Relaxed point defects in YCsSb2Ac2Te2 (R-3m)

Each is one defect in a periodic cell, named by the atoms that it adds and removes. Nearby atoms may have rearranged, and its site needn't be the most stable one. Unless it was free, the lattice is the bulk crystal's, which may come from another functional.

One Te vacancy (Ac14Cs7Sb14Te13Y7, charge +2), loosely relaxed in r2SCAN+rVV10:
55
Lattice="-9.3867 -8.1291 0 2.3467 -12.1937 0 0 -2.7097 16.4916" pbc="T T T"
Sb -7.043 -17.628 1.692
Sb -4.695 -13.553 1.694
Sb 0.014 -13.547 1.696
Sb -7.05 -9.478 1.689
Sb -2.386 -9.459 1.654
Sb -0.001 -5.466 1.654
Sb -4.655 -5.406 1.651
Ac -0.127 -10.766 3.518
Ac -6.921 -6.701 3.517
Ac 0.005 -2.856 3.522
Ac -7.022 -14.931 3.704
Ac -2.337 -14.877 3.7
Ac -4.726 -10.845 3.701
Ac -2.346 -6.774 3.732
Te -4.703 -16.345 5.586
Te -2.273 -12.168 5.579
Te -7.103 -12.15 5.586
Te 0.024 -8.221 5.585
Te -4.788 -8.108 5.577
Te -2.282 -3.999 5.579
Cs -4.695 -13.549 8.243
Cs -7.036 -17.554 8.32
Cs -0.063 -13.577 8.32
Cs -6.991 -9.517 8.321
Cs -2.376 -9.464 8.261
Cs -0.004 -5.455 8.262
Cs -4.664 -5.41 8.264
Te -4.694 -18.962 10.919
Te -7.033 -14.875 10.938
Te -2.372 -14.92 10.94
Te -4.669 -10.85 10.937
Te -0.012 -10.83 10.908
Te -2.349 -6.778 10.92
Te -0.005 -2.709 10.907
Ac -7.051 -20.326 12.803
Ac -4.705 -16.263 12.812
Ac 0.004 -16.269 12.809
Ac -7.043 -12.178 12.816
Ac -2.34 -12.205 12.811
Ac -4.695 -8.13 12.803
Ac -0.003 -8.123 12.802
Sb -7.048 -17.62 14.839
Sb -2.343 -17.614 14.844
Sb -0.005 -13.56 14.833
Sb -4.7 -13.545 14.842
Sb -7.049 -9.467 14.833
Sb -2.345 -9.487 14.835
Sb 0.011 -5.421 14.834
Y -0.005 -10.854 16.448
Y -4.707 -10.831 16.446
Y -2.333 -6.771 16.449
Y -4.695 -18.94 16.47
Y -7.016 -14.919 16.47
Y -2.373 -14.917 16.469
Y -0.003 -2.71 16.484

One Sb vacancy (Ac14Cs7Sb13Te14Y7, charge +3), relaxed in r2SCAN+rVV10:
55
Lattice="-9.3867 -8.1291 0 2.3467 -12.1937 0 0 -2.7097 16.4916" pbc="T T T"
Sb -4.695 -13.587 1.676
Sb 0.008 -13.524 1.657
Sb -7.06 -9.463 1.661
Sb -2.314 -9.472 1.671
Sb -4.713 -5.422 1.662
Sb 0.015 -5.436 1.665
Ac -4.695 -10.84 3.642
Ac -2.355 -14.95 3.686
Ac -2.297 -6.76 3.683
Ac -0.034 -2.675 3.676
Ac -7.04 -14.705 3.807
Ac -0.171 -10.935 3.799
Ac -6.859 -6.877 3.802
Te -7.036 -20.248 5.503
Te -4.76 -16.302 5.508
Te 0.064 -8.171 5.513
Te -2.417 -12.238 5.618
Te -7.045 -12.106 5.62
Te -4.612 -8.178 5.62
Te -2.342 -4.067 5.579
Cs -2.365 -17.588 8.249
Cs 0.039 -13.565 8.242
Cs -7.056 -17.612 8.253
Cs -4.722 -13.586 8.274
Cs -2.29 -9.496 8.278
Cs -7.049 -9.426 8.272
Cs -0.012 -5.432 8.25
Te -4.738 -18.927 10.92
Te -7.049 -14.9 10.931
Te -2.347 -14.903 10.926
Te 0.011 -10.893 10.925
Te -4.687 -10.835 10.92
Te -2.348 -6.771 10.92
Te 0.047 -2.684 10.917
Ac 0.037 -16.231 12.736
Ac 0.003 -8.175 12.738
Ac -4.738 -8.108 12.735
Ac -7.036 -20.324 12.846
Ac -4.707 -16.238 12.799
Ac -7.017 -12.191 12.791
Ac -2.356 -12.212 12.793
Sb -2.27 -17.566 14.773
Sb -4.694 -13.546 14.838
Sb -2.426 -9.436 14.766
Sb 0.005 -5.508 14.767
Sb -7.042 -17.669 14.936
Sb 0.049 -13.517 14.936
Sb -7.085 -9.454 14.933
Y -4.455 -18.837 16.348
Y -0.238 -10.695 16.349
Y -0.009 -2.982 16.346
Y -7.022 -14.927 16.48
Y -2.337 -14.875 16.478
Y -4.722 -10.839 16.477
Y -2.34 -6.774 16.472

One Sb vacancy (Ac14Cs7Sb13Te14Y7, charge +1), relaxed in r2SCAN+rVV10:
55
Lattice="-9.3867 -8.1291 0 2.3467 -12.1937 0 0 -2.7097 16.4916" pbc="T T T"
Y -7.039 -12.211 0.009
Y -4.706 -8.125 0.005
Sb -4.686 -13.577 1.676
Sb -0.002 -13.543 1.655
Sb -7.035 -9.485 1.67
Sb -2.336 -9.488 1.657
Sb -4.711 -5.408 1.669
Sb -0.014 -5.423 1.67
Ac -7.048 -14.894 3.675
Ac -2.339 -14.908 3.688
Ac -4.688 -10.844 3.671
Ac -0.012 -10.847 3.661
Ac -7.025 -6.79 3.682
Ac -2.349 -6.777 3.68
Ac -0.006 -2.693 3.678
Te -4.728 -16.277 5.547
Te -7.046 -12.223 5.544
Te -7.048 -20.282 5.562
Te -2.313 -12.187 5.56
Te -4.717 -8.127 5.56
Te 0.019 -8.148 5.552
Te -2.34 -4.076 5.578
Cs -2.359 -17.603 8.237
Cs -4.689 -13.554 8.229
Cs 0.019 -13.559 8.241
Cs -7.044 -9.477 8.232
Cs -2.331 -9.485 8.239
Cs 0.001 -5.424 8.239
Cs -7.056 -17.606 8.254
Te -4.703 -18.959 10.913
Te -7.042 -14.897 10.924
Te -2.342 -14.896 10.928
Te -4.681 -10.83 10.922
Te 0.01 -10.845 10.925
Te -2.341 -6.764 10.933
Te 0.011 -2.703 10.921
Ac -7.033 -20.322 12.838
Ac -4.698 -16.258 12.812
Ac 0.01 -16.244 12.796
Ac -7.028 -12.184 12.81
Ac -2.34 -12.197 12.814
Ac -4.705 -8.121 12.793
Ac 0.007 -8.138 12.801
Sb -2.337 -17.602 14.808
Sb -4.699 -13.547 14.826
Sb -2.363 -9.467 14.814
Sb 0.006 -5.429 14.82
Sb -7.036 -17.641 14.867
Sb 0.032 -13.533 14.896
Sb -7.055 -9.466 14.875
Y -4.596 -18.908 16.445
Y -0.091 -10.776 16.444
Y -2.347 -14.901 16.49
Y -2.342 -6.774 16.484
Y 0.006 -2.808 16.459

One Sb vacancy (Ac14Cs7Sb13Te14Y7, charge +2, atomic moments summing to 0.2 μB), loosely relaxed in r2SCAN+rVV10:
55
Lattice="-9.3867 -8.1291 0 2.3467 -12.1937 0 0 -2.7097 16.4916" pbc="T T T"
Sb -4.688 -13.575 1.674
Sb 0.003 -13.538 1.658
Sb -7.049 -9.474 1.663
Sb -2.33 -9.477 1.666
Sb -4.709 -5.417 1.664
Sb 0.001 -5.429 1.667
Ac -2.346 -14.929 3.69
Ac -7.043 -14.836 3.727
Ac -0.061 -10.872 3.715
Ac -4.69 -10.84 3.659
Ac -6.97 -6.814 3.73
Ac -2.326 -6.765 3.686
Ac -0.02 -2.691 3.683
Te -7.041 -20.281 5.536
Te -4.729 -16.279 5.541
Te 0.026 -8.151 5.54
Te -7.038 -12.186 5.571
Te -2.345 -12.194 5.577
Te -4.683 -8.142 5.583
Te -2.342 -4.07 5.583
Cs -2.359 -17.597 8.245
Cs -4.697 -13.565 8.25
Cs 0.024 -13.555 8.243
Cs -0.004 -5.429 8.244
Cs -7.054 -17.61 8.25
Cs -7.049 -9.465 8.25
Cs -2.321 -9.481 8.255
Te -4.724 -18.948 10.919
Te -7.043 -14.896 10.923
Te -2.344 -14.902 10.925
Te 0.005 -10.874 10.926
Te -4.685 -10.835 10.921
Te -2.344 -6.767 10.926
Te 0.032 -2.695 10.92
Ac -7.038 -20.325 12.841
Ac -4.705 -16.247 12.802
Ac 0.022 -16.236 12.769
Ac -7.02 -12.188 12.8
Ac -2.351 -12.208 12.804
Ac 0.007 -8.154 12.768
Ac -4.72 -8.118 12.766
Sb -2.311 -17.587 14.797
Sb -4.695 -13.549 14.832
Sb -2.386 -9.458 14.796
Sb 0.005 -5.461 14.798
Sb -7.04 -17.655 14.903
Sb 0.038 -13.523 14.912
Sb -7.07 -9.46 14.903
Y -4.533 -18.876 16.408
Y -0.161 -10.739 16.409
Y -0.004 -2.889 16.407
Y -7.028 -14.924 16.487
Y -2.341 -14.884 16.482
Y -4.714 -10.839 16.483
Y -2.341 -6.775 16.48

One Cs vacancy (Ac14Cs6Sb14Te14Y7, charge -1), relaxed in r2SCAN+rVV10:
55
Lattice="-9.3867 -8.1291 0 2.3467 -12.1937 0 0 -2.7097 16.4916" pbc="T T T"
Sb -7.036 -17.617 1.657
Sb -0.001 -13.552 1.66
Sb -4.69 -13.547 1.662
Sb -7.036 -9.492 1.663
Sb -2.346 -9.488 1.663
Sb -4.688 -5.423 1.658
Sb 0.001 -5.419 1.656
Ac -7.04 -14.91 3.685
Ac -2.347 -14.917 3.685
Ac -4.69 -10.84 3.679
Ac 0.005 -10.84 3.687
Ac -7.038 -6.775 3.684
Ac -2.333 -6.775 3.685
Ac -0.007 -2.703 3.685
Te -7.036 -20.312 5.545
Te -4.707 -16.272 5.543
Te 0.013 -8.142 5.548
Te -7.04 -12.184 5.58
Te -2.36 -12.211 5.583
Te -4.676 -8.141 5.583
Te -2.347 -4.072 5.611
Cs -2.464 -17.61 8.239
Cs -4.757 -13.652 8.24
Cs 0.067 -13.452 8.239
Cs -2.224 -9.493 8.239
Cs -7.091 -9.382 8.239
Cs 0.056 -5.526 8.239
Te -4.702 -18.96 10.936
Te -7.038 -14.922 10.937
Te -2.327 -14.894 10.895
Te -4.692 -10.839 10.871
Te 0.02 -10.83 10.938
Te -2.361 -6.765 10.894
Te 0.008 -2.725 10.896
Ac -7.036 -20.323 12.795
Ac -4.692 -16.261 12.794
Ac 0.004 -16.262 12.799
Ac -7.031 -12.207 12.796
Ac -2.341 -12.186 12.793
Ac -4.701 -8.132 12.795
Ac 0.002 -8.131 12.795
Sb -7.039 -17.613 14.821
Sb -2.341 -17.612 14.816
Sb 0.001 -13.554 14.816
Sb -4.687 -13.548 14.819
Sb -7.036 -9.488 14.823
Sb -2.347 -9.485 14.82
Sb -0.001 -5.416 14.817
Y -4.69 -18.967 16.484
Y -7.037 -14.905 16.485
Y -2.344 -14.905 16.485
Y -9.385 -10.841 16.485
Y -4.691 -10.843 16.489
Y 0.002 -10.843 16.486
Y -2.344 -6.775 16.482

One Ac vacancy (Ac13Cs7Sb14Te14Y7, charge -3), loosely relaxed in r2SCAN+rVV10:
55
Lattice="-9.3867 -8.1291 0 2.3467 -12.1937 0 0 -2.7097 16.4916" pbc="T T T"
Y -2.347 -12.209 0.029
Y 2.334 -12.184 0.029
Y -4.695 -8.125 0.01
Y -2.333 -4.056 0.029
Y -4.728 -16.238 0.062
Y -7.038 -12.232 0.062
Y 0.032 -8.106 0.062
Sb -7.048 -17.646 1.617
Sb -4.669 -13.542 1.622
Sb -0.03 -5.403 1.62
Sb -0.002 -13.548 1.691
Sb -7.03 -9.48 1.658
Sb -2.357 -9.478 1.657
Sb -4.693 -5.428 1.661
Ac -4.735 -18.874 3.696
Ac -2.437 -14.912 3.686
Ac -4.752 -10.915 3.693
Ac 0.031 -10.752 3.685
Ac -2.251 -6.788 3.699
Ac 0.056 -2.786 3.689
Te -4.697 -8.132 5.506
Te -7.069 -20.328 5.558
Te -2.334 -12.21 5.562
Te -7.039 -12.086 5.643
Te -0.089 -8.182 5.648
Te -2.341 -4.048 5.565
Te -4.584 -16.322 5.652
Cs -7.041 -17.563 8.171
Cs -4.742 -13.576 8.17
Cs -0.003 -13.547 8.218
Cs -2.441 -9.529 8.239
Cs -7.036 -9.367 8.241
Cs -4.594 -5.489 8.246
Cs 0.049 -5.44 8.175
Te -4.693 -18.935 10.909
Te -7.042 -14.901 10.904
Te -2.354 -14.897 10.879
Te -4.713 -10.844 10.893
Te 0.007 -10.832 10.887
Te -2.322 -6.784 10.902
Te 0.002 -2.702 10.881
Ac -7.039 -20.325 12.821
Ac 0.001 -16.257 12.82
Ac -4.687 -16.242 12.83
Ac -7.045 -12.193 12.828
Ac -2.35 -12.191 12.82
Ac -4.692 -8.131 12.826
Ac 0.002 -8.132 12.832
Sb -7.039 -17.611 14.808
Sb -2.344 -17.622 14.792
Sb -4.699 -13.533 14.802
Sb -0.014 -13.545 14.787
Sb -7.034 -9.481 14.798
Sb -2.352 -9.491 14.795
Sb 0.001 -5.409 14.796

One interstitial Te atom (Ac14Cs7Sb14Te15Y7, charge -2), loosely relaxed in r2SCAN+rVV10:
57
Lattice="-9.3867 -8.1291 0 2.3467 -12.1937 0 0 -2.7097 16.4916" pbc="T T T"
Y -6.995 -12.226 0.01
Y 2.313 -12.141 0.013
Y 0.027 -8.185 0.007
Y -4.745 -8.138 0.006
Sb -0.053 -13.148 1.616
Sb 0.363 -5.671 1.598
Sb -4.976 -5.529 1.598
Sb -7.048 -17.631 1.7
Sb -4.643 -13.562 1.682
Sb -7.062 -9.525 1.68
Sb -2.386 -9.43 1.678
Te -2.129 -4.012 2.372
Ac -6.97 -14.944 3.732
Ac -2.32 -14.886 3.729
Ac -4.677 -10.848 3.651
Ac -0.011 -10.771 3.724
Ac -7.057 -6.784 3.695
Ac -2.332 -6.8 3.756
Ac 0.13 -2.632 3.886
Te -4.639 -16.303 5.633
Te -2.359 -12.158 5.62
Te -4.721 -8.17 5.602
Te -7.068 -20.245 5.686
Te -6.95 -12.227 5.663
Te 0.024 -8.08 5.669
Te -2.345 -4.053 5.902
Cs -7.048 -17.561 8.292
Cs -4.654 -13.587 8.266
Cs -0.032 -13.486 8.296
Cs -7.055 -9.49 8.265
Cs -2.355 -9.464 8.258
Cs -4.722 -5.499 8.278
Cs 0.04 -5.412 8.291
Te -4.736 -18.97 10.891
Te -2.37 -14.951 10.888
Te -7.063 -14.871 10.9
Te -4.708 -10.866 10.874
Te -0.015 -10.826 10.902
Te -2.353 -6.782 10.916
Te -0.014 -2.698 10.896
Ac -7.063 -20.323 12.831
Ac -4.748 -16.252 12.811
Ac -0.006 -16.247 12.802
Ac -7.062 -12.177 12.834
Ac -2.36 -12.24 12.793
Ac -4.739 -8.147 12.767
Ac 0.004 -8.137 12.809
Sb -2.446 -17.583 14.724
Sb -2.378 -9.574 14.735
Sb -7.055 -17.627 14.773
Sb -0.014 -13.563 14.76
Sb -4.72 -13.538 14.783
Sb -7.06 -9.474 14.783
Sb -0.002 -5.418 14.82
Y -2.468 -6.833 16.096
Y -4.751 -18.977 16.482
Y -2.386 -14.861 16.489

One interstitial Sb atom (Ac14Cs7Sb15Te14Y7, charge +1), relaxed in r2SCAN+rVV10:
57
Lattice="-9.3867 -8.1291 0 2.3467 -12.1937 0 0 -2.7097 16.4916" pbc="T T T"
Y -4.604 -16.147 0.046
Y -2.424 -12.181 0.01
Y -2.344 -4.108 -0.001
Y -4.554 -8.115 0.054
Sb -7.69 -7.223 0.791
Sb -7.147 -17.32 1.737
Sb -4.67 -13.536 1.742
Sb -2.3 -9.491 1.702
Sb -4.574 -5.367 1.737
Sb 0.006 -5.404 1.667
Sb -0.127 -13.591 1.767
Sb -6.79 -9.786 1.754
Ac 0.049 -10.812 3.702
Ac -2.28 -6.768 3.71
Ac 0.014 -2.704 3.676
Ac -2.358 -14.929 3.783
Ac -7.025 -14.785 3.799
Ac -4.548 -10.857 3.835
Ac -6.918 -6.715 3.847
Te -6.99 -20.31 5.552
Te -7.023 -12.082 5.64
Te 0.041 -8.131 5.624
Te -2.293 -4.072 5.6
Te -4.705 -16.224 5.689
Te -2.216 -12.214 5.656
Te -4.613 -8.109 5.659
Cs 0.078 -13.604 8.248
Cs 0.06 -5.399 8.235
Cs -7.049 -17.652 8.275
Cs -2.322 -17.593 8.275
Cs -4.7 -13.47 8.278
Cs -2.31 -9.502 8.265
Cs -7.072 -9.403 8.267
Te -2.274 -6.769 10.845
Te -4.699 -18.958 10.948
Te -7.016 -14.915 10.897
Te -2.387 -14.884 10.867
Te -0.024 -10.898 10.88
Te -4.786 -10.768 10.901
Te 0.02 -2.705 10.914
Ac -0.045 -16.252 12.703
Ac -2.451 -12.161 12.735
Ac -4.59 -8.038 12.729
Ac -7.082 -20.316 12.782
Ac -4.685 -16.248 12.824
Ac -7.057 -12.246 12.79
Ac 0.039 -8.197 12.756
Sb -0.177 -13.487 14.703
Sb -6.912 -9.412 14.668
Sb -0.042 -5.534 14.717
Sb -7.017 -17.652 14.816
Sb -2.314 -17.578 14.817
Sb -4.718 -13.529 14.825
Sb -2.339 -9.472 14.771
Y 1.686 -15.217 16.226
Y -7.03 -14.996 16.474
Y -0.047 -10.797 16.473

One interstitial Sb atom (Ac14Cs7Sb15Te14Y7, charge +3), loosely relaxed in r2SCAN+rVV10:
57
Lattice="-9.3867 -8.1291 0 2.3467 -12.1937 0 0 -2.7097 16.4916" pbc="T T T"
Y -2.377 -12.18 0.012
Y -2.348 -4.134 -0.001
Y -4.331 -16.041 0.146
Y -7.026 -12.168 0.063
Y -4.754 -8.148 0.067
Sb -5.909 -18.596 1.027
Sb -7.325 -16.12 1.051
Sb -0.075 -13.596 1.696
Sb -7.037 -9.535 1.716
Sb -2.419 -9.486 1.727
Sb -0.007 -5.397 1.672
Sb -4.577 -13.438 1.79
Sb -4.539 -5.414 1.769
Ac 0.004 -10.842 3.615
Ac -2.245 -6.765 3.741
Ac -0.021 -2.689 3.706
Ac -2.301 -14.908 3.792
Ac -4.675 -10.8 3.777
Ac -6.955 -14.624 3.941
Ac -6.791 -6.828 3.935
Te -7.036 -20.234 5.497
Te 0.129 -8.176 5.516
Te -4.693 -16.246 5.632
Te -2.235 -12.147 5.566
Te -2.301 -4.091 5.638
Te -7.062 -11.985 5.731
Te -4.511 -8.151 5.724
Cs 0.052 -13.589 8.221
Cs -7.087 -17.634 8.256
Cs -2.377 -17.597 8.293
Cs -4.695 -13.492 8.293
Cs -2.266 -9.56 8.279
Cs -7.093 -9.317 8.312
Cs 0.007 -5.493 8.273
Te -2.406 -14.937 10.895
Te -0.051 -10.956 10.896
Te -2.405 -6.83 10.877
Te 0.037 -2.735 10.909
Te -4.856 -18.905 10.976
Te -7.071 -15.006 10.977
Te -4.823 -10.803 10.953
Ac -0.015 -16.284 12.695
Ac -2.469 -12.232 12.745
Ac -0.111 -8.251 12.708
Ac -4.804 -8.045 12.728
Ac -7.147 -20.393 12.793
Ac -7.082 -12.304 12.802
Ac -4.675 -16.235 12.862
Sb -2.586 -9.435 14.687
Sb -0.03 -5.652 14.685
Sb -2.272 -17.572 14.784
Sb -0.087 -13.59 14.797
Sb -4.729 -13.543 14.857
Sb -7.135 -9.501 14.945
Sb -7.084 -17.689 14.967
Y -0.582 -10.862 16.291
Y -0.315 -3.212 16.29

One interstitial Sb atom (Ac14Cs7Sb15Te14Y7, charge -1), relaxed in r2SCAN+rVV10:
57
Lattice="-9.3867 -8.1291 0 2.3467 -12.1937 0 0 -2.7097 16.4916" pbc="T T T"
Y -4.13 -16.25 0.032
Y -7.016 -12.167 0.003
Y -0.459 -8.149 0.039
Y -2.298 -4.072 0.039
Sb -6.989 -16.411 0.111
Y -2.322 -12.224 0.056
Y -4.689 -8.185 0.075
Y -0.006 -0.08 0.109
Sb -4.59 -13.612 1.704
Sb -7.012 -9.574 1.75
Sb -0.037 -5.454 1.68
Sb -0.036 -13.632 1.753
Sb -4.556 -5.544 1.83
Sb -2.427 -9.595 1.853
Sb -7.063 -18.265 2.227
Ac -7.023 -15.15 3.451
Ac 0.004 -2.8 3.734
Ac -2.342 -14.998 3.767
Ac -4.747 -10.998 3.77
Ac -2.261 -6.86 3.813
Ac -6.898 -6.961 3.916
Ac -0.135 -11.031 3.958
Te -7.087 -12.442 5.542
Te -4.727 -16.341 5.606
Te -7.009 -20.484 5.747
Te -4.54 -8.305 5.742
Te 0.089 -8.201 5.655
Te -2.342 -4.125 5.673
Te -2.463 -12.373 5.782
Cs -7.029 -17.651 8.313
Cs -2.419 -17.619 8.259
Cs -4.786 -13.633 8.296
Cs 0.079 -13.565 8.324
Cs -6.985 -9.606 8.289
Cs 0.005 -5.381 8.298
Cs -2.233 -9.566 8.359
Te -7.058 -14.83 10.896
Te -2.265 -14.832 10.859
Te -4.662 -10.861 10.928
Te -2.429 -6.692 10.859
Te -4.749 -18.973 10.96
Te 0.068 -10.847 11.009
Te 0.096 -2.547 11.031
Ac -4.593 -16.169 12.719
Ac -0.09 -8.043 12.73
Ac 0.091 -16.171 12.797
Ac -2.324 -12.182 12.845
Ac -4.727 -8.118 12.774
Ac -7.007 -12.17 12.877
Ac -7.017 -20.191 13.132
Sb -7.04 -17.149 14.501
Sb -2.196 -17.56 14.723
Sb -2.458 -9.426 14.777
Sb 0.005 -5.399 14.849
Sb -0.078 -13.57 14.879
Sb -4.636 -13.545 14.862
Sb -6.936 -9.526 14.921

One interstitial Sb atom (Ac14Cs7Sb15Te14Y7, charge +2, atomic moments summing to 0.4 μB), relaxed in r2SCAN+rVV10:
57
Lattice="-9.3867 -8.1291 0 2.3467 -12.1937 0 0 -2.7097 16.4916" pbc="T T T"
Y -2.378 -12.196 0.001
Y -4.415 -16.103 0.14
Y -7.038 -12.182 0.059
Y -4.77 -8.144 0.056
Sb -6.047 -18.591 1.2
Sb -7.393 -16.165 1.169
Sb -0.05 -13.596 1.668
Sb -7.024 -9.539 1.722
Sb -2.409 -9.48 1.694
Sb -0.02 -5.37 1.676
Sb -4.592 -13.464 1.773
Sb -4.573 -5.419 1.762
Ac 0.136 -10.772 3.484
Ac -2.25 -6.763 3.724
Ac -0.007 -2.684 3.706
Ac -2.282 -14.879 3.766
Ac -4.638 -10.805 3.757
Ac -6.933 -14.629 3.971
Ac -6.788 -6.81 3.973
Te -7.039 -20.236 5.517
Te -2.147 -12.099 5.494
Te 0.121 -8.168 5.52
Te -2.3 -4.089 5.633
Te -4.649 -16.217 5.674
Te -7.037 -11.967 5.732
Te -4.49 -8.168 5.734
Cs 0.027 -13.591 8.204
Cs -7.094 -17.615 8.25
Cs -2.346 -17.619 8.297
Cs -4.645 -13.461 8.269
Cs -2.244 -9.573 8.257
Cs -7.095 -9.33 8.315
Cs -0.002 -5.477 8.268
Te -2.42 -14.954 10.909
Te -0.041 -10.969 10.902
Te -4.796 -10.808 10.932
Te -2.414 -6.858 10.889
Te -0.002 -2.738 10.917
Te -4.855 -18.908 10.966
Te -7.065 -14.958 10.957
Ac -0.037 -16.311 12.714
Ac -2.464 -12.243 12.75
Ac -0.08 -8.255 12.707
Ac -7.127 -20.394 12.828
Ac -7.082 -12.26 12.816
Ac -4.84 -8.073 12.751
Ac -4.72 -16.25 12.877
Sb -2.589 -9.429 14.675
Sb -0.031 -5.66 14.676
Sb -2.315 -17.592 14.793
Sb -0.09 -13.604 14.793
Sb -4.737 -13.549 14.853
Sb -7.158 -9.508 14.947
Sb -7.117 -17.698 14.954
Y -0.563 -10.839 16.257
Y -0.257 -3.204 16.27
Y -2.364 -6.84 16.485

One interstitial Cs atom (Ac14Cs8Sb14Te14Y7, charge +1), relaxed in r2SCAN+rVV10:
57
Lattice="-9.3867 -8.1291 0 2.3467 -12.1937 0 0 -2.7097 16.4916" pbc="T T T"
Y -7.032 -12.209 0.004
Y -2.349 -12.199 0.016
Y -4.688 -8.122 0.001
Y -0.007 -8.135 0.002
Y -2.349 -4.051 0.005
Y 0.001 -0.007 0.001
Sb -0.003 -5.424 1.645
Sb -7.054 -17.628 1.651
Sb -4.692 -13.561 1.663
Sb 0.01 -13.546 1.665
Sb -7.021 -9.492 1.653
Sb -2.358 -9.48 1.66
Sb -4.703 -5.401 1.652
Ac -7.062 -14.931 3.623
Ac -7.043 -6.776 3.576
Ac -2.366 -6.74 3.623
Ac 0.035 -2.72 3.624
Ac -2.327 -14.881 3.658
Ac -4.683 -10.868 3.657
Ac -0.035 -10.836 3.653
Te -7.105 -20.359 5.531
Te -4.696 -16.202 5.538
Te -7.026 -12.282 5.514
Te -4.647 -8.165 5.538
Te -0.081 -8.102 5.508
Te -2.285 -4.016 5.516
Te -2.349 -12.2 5.595
Cs -4.709 -18.979 7.616
Cs -0.002 -5.416 8.223
Cs -4.627 -13.607 8.259
Cs 0.018 -13.47 8.256
Cs -2.428 -9.507 8.257
Cs -7.621 -17.279 8.379
Cs -7.026 -10.155 8.382
Cs -4.134 -5.091 8.378
Te -4.691 -18.964 11.046
Te -2.334 -14.862 10.987
Te -7.03 -14.831 10.959
Te -4.654 -10.866 10.985
Te -0.037 -10.852 10.984
Te -2.292 -6.809 10.958
Te -0.058 -2.733 10.956
Ac -7.061 -20.342 12.858
Ac -0.009 -16.275 12.877
Ac -4.695 -16.23 12.858
Ac -7.045 -12.173 12.878
Ac -2.344 -12.195 12.901
Ac -4.669 -8.141 12.858
Ac 0.023 -8.133 12.875
Sb -7.033 -17.621 14.842
Sb -2.356 -17.614 14.842
Sb -7.039 -9.471 14.843
Sb 0.002 -13.562 14.857
Sb -4.701 -13.544 14.861
Sb -2.339 -9.472 14.858
Sb 0.005 -5.422 14.852
Y -4.698 -18.96 16.49

One interstitial Y atom (Ac14Cs7Sb14Te14Y8, charge +3), loosely relaxed in r2SCAN+rVV10:
57
Lattice="-9.3867 -8.1291 0 2.3467 -12.1937 0 0 -2.7097 16.4916" pbc="T T T"
Y -7.023 -12.251 -0.001
Y -2.343 -12.205 0.012
Y -2.342 -4.038 0.002
Sb -7.008 -9.522 1.648
Sb -4.68 -5.386 1.649
Sb -7.084 -17.61 1.653
Sb -4.692 -13.577 1.718
Sb 0.016 -13.54 1.711
Sb -2.369 -9.474 1.696
Sb -0.004 -5.429 1.683
Ac -7.043 -6.77 3.378
Ac -2.37 -6.717 3.649
Ac -7.085 -14.945 3.655
Ac -2.313 -14.88 3.682
Ac -4.683 -10.89 3.683
Ac -0.043 -10.814 3.677
Ac 0.061 -2.73 3.653
Te -7.001 -12.296 5.536
Te -0.115 -8.108 5.532
Te -2.275 -3.987 5.527
Te -2.342 -12.195 5.624
Te -6.895 -20.244 5.749
Te -4.701 -16.429 5.752
Te -4.849 -8.047 5.751
Y -4.698 -18.968 7.258
Cs 0.001 -5.418 8.242
Cs -4.625 -13.62 8.306
Cs 0.033 -13.462 8.306
Cs -2.439 -9.497 8.306
Cs -7.636 -17.28 8.406
Cs -7.026 -10.162 8.417
Cs -4.119 -5.077 8.403
Te -4.699 -18.972 10.364
Te -2.309 -14.861 11.01
Te -7.046 -14.835 10.972
Te -4.667 -10.88 11.014
Te -0.052 -10.835 11.012
Te -2.294 -6.793 10.981
Te -0.045 -2.754 10.979
Ac -7.046 -20.338 12.772
Ac -4.695 -16.257 12.76
Ac -4.698 -8.128 12.775
Ac 0.003 -16.274 12.893
Ac -7.047 -12.186 12.897
Ac -2.347 -12.197 12.912
Ac 0.015 -8.12 12.882
Sb -7.008 -17.647 14.802
Sb -2.382 -17.625 14.812
Sb -4.698 -13.608 14.85
Sb -7.041 -9.438 14.81
Sb -2.387 -9.44 14.843
Sb 0.036 -13.53 14.858
Sb 0.014 -5.425 14.895
Y -4.699 -18.945 16.464
Y -4.68 -10.851 16.464
Y -0.033 -10.82 16.477
Y -0.007 -2.714 16.48

One interstitial Ac atom (Ac15Cs7Sb14Te14Y7, charge +3), relaxed in r2SCAN+rVV10:
57
Lattice="-9.3867 -8.1291 0 2.3467 -12.1937 0 0 -2.7097 16.4916" pbc="T T T"
Sb -7.079 -17.614 1.63
Sb -7.011 -9.52 1.626
Sb -4.68 -5.387 1.624
Sb -0.004 -5.425 1.649
Sb -4.692 -13.578 1.684
Sb 0.017 -13.541 1.68
Sb -2.367 -9.475 1.668
Ac -7.042 -6.774 3.358
Ac -7.086 -14.938 3.615
Ac -2.306 -14.879 3.642
Ac -4.686 -10.893 3.642
Ac -0.047 -10.811 3.638
Ac -2.363 -6.722 3.611
Ac 0.053 -2.733 3.615
Te -7.009 -12.291 5.512
Te -0.104 -8.106 5.508
Te -2.278 -4.001 5.506
Te -2.343 -12.198 5.577
Te -6.992 -20.294 5.653
Te -4.697 -16.331 5.656
Te -4.76 -8.104 5.657
Ac -4.702 -18.973 7.349
Cs -0.002 -5.417 8.217
Cs -4.613 -13.584 8.291
Cs -0.005 -13.47 8.291
Cs -2.413 -9.528 8.289
Cs -7.692 -17.245 8.412
Cs -7.028 -10.227 8.423
Cs -4.06 -5.044 8.409
Te -4.698 -18.965 10.605
Te -7.034 -14.828 10.949
Te -2.292 -6.807 10.948
Te -2.326 -14.859 10.986
Te -4.657 -10.866 10.986
Te -0.044 -10.849 10.984
Te -0.061 -2.746 10.95
Ac -7.056 -20.345 12.795
Ac -4.696 -16.241 12.787
Ac -4.684 -8.132 12.797
Ac -0.005 -16.28 12.867
Ac -7.046 -12.176 12.869
Ac -2.345 -12.196 12.887
Ac 0.019 -8.125 12.855
Sb -7.02 -17.636 14.798
Sb -2.374 -17.619 14.812
Sb -4.699 -13.581 14.842
Sb 0.019 -13.544 14.848
Sb -7.04 -9.45 14.813
Sb -2.365 -9.449 14.833
Sb 0.016 -5.423 14.862
Y -4.701 -18.944 16.449
Y -7.023 -14.95 16.471
Y -2.347 -14.913 16.487
Y -4.675 -10.846 16.455
Y -0.027 -10.828 16.463
Y -2.339 -6.747 16.47
Y -0.011 -2.72 16.464
